Relaxed surfaces of CoRuP2 (P21/m)

Miller indices refer to the conventional cell with roughly a = 5.3 Å, b = 3.2 Å, c = 5.8 Å, beta = 90.3°. A slab's termination, or an adsorbate's site, needn't be the most stable one. Unless it was free, the lattice is the bulk crystal's, which may come from another functional.

A (011) slab (8 Co, 16 P and 8 Ru atoms), relaxed in r2SCAN with the first 12 atoms held:
32
Lattice="5.1934 0 0 -0.0099 6.6858 0 0 0 25.011" pbc="T T F"
Co 5.165 0.618 10.933
Ru 2.63 3.958 10.931
Ru 2.554 1.068 11.191
Co 0.018 4.408 11.19
P 0.94 2.518 12.025
P 1.538 5.817 12
P 4.244 0.849 12.986
P 3.635 4.235 13.011
Ru 2.63 2.299 13.82
Co 5.155 5.644 13.821
Co 0.018 2.749 14.078
Ru 2.544 6.094 14.08
P 3.625 0.612 7.436
P 4.298 3.921 7.369
Ru 2.629 5.324 8.26
Co 0.015 2.02 8.362
Ru 2.683 2.516 8.504
Co 5.146 5.925 8.505
P 1.561 0.585 9.019
P 0.904 3.974 9.046
P 4.25 2.488 10.202
P 3.679 5.858 10.18
P 0.933 0.879 14.809
P 1.495 4.195 14.831
P 3.623 2.782 15.992
P 4.27 6.079 15.965
Ru 2.501 0.851 16.507
Co 0.027 4.128 16.506
Co 5.168 1.347 16.649
Ru 2.544 4.729 16.751
P 1.559 2.754 17.575
P 0.875 6.131 17.642

A (111) slab (10 Co, 20 P and 10 Ru atoms), relaxed in r2SCAN:
40
Lattice="6.1698 0 0 1.7901 6.4417 0 0 0 26.7859" pbc="T T F"
Co 1.692 5.392 7.824
P 5.821 5.905 8.045
P 5.583 2.55 8.306
P 1.858 3.383 8.313
Ru 4.12 4.289 8.46
P 1.485 0.086 8.577
Ru 3.25 1.569 8.681
Co 5.56 0.7 9.609
Co 6.48 4.378 9.795
P 4.316 4.798 10.628
P 6.374 2.406 10.821
Ru 1.712 0.57 10.9
P 3.932 1.424 10.881
Ru 2.491 3.282 10.903
P 1.665 5.502 11.226
Co 5.657 5.913 12.055
Co 4.764 3.19 12.29
Ru 0.902 2.145 13.118
P 2.647 3.7 13.149
P 2.212 0.267 13.32
P 4.725 1.284 13.465
P 6.079 4.292 13.637
Ru 1.654 5.848 13.668
Co 3.962 4.802 14.496
Co 3.069 2.079 14.731
P 0.891 2.49 15.56
P 3.004 0.127 15.905
Ru 5.224 0.981 15.886
Ru 6.235 4.71 15.883
P 2.353 5.587 15.965
P 4.41 3.194 16.158
Co 2.246 3.615 16.991
Co 1.376 0.851 17.177
Ru 5.477 6.423 18.105
P 5.452 1.465 18.209
Ru 4.606 3.703 18.326
P 6.868 4.609 18.473
P 3.143 5.442 18.479
P 2.905 2.087 18.741
Co 0.864 2.601 18.962
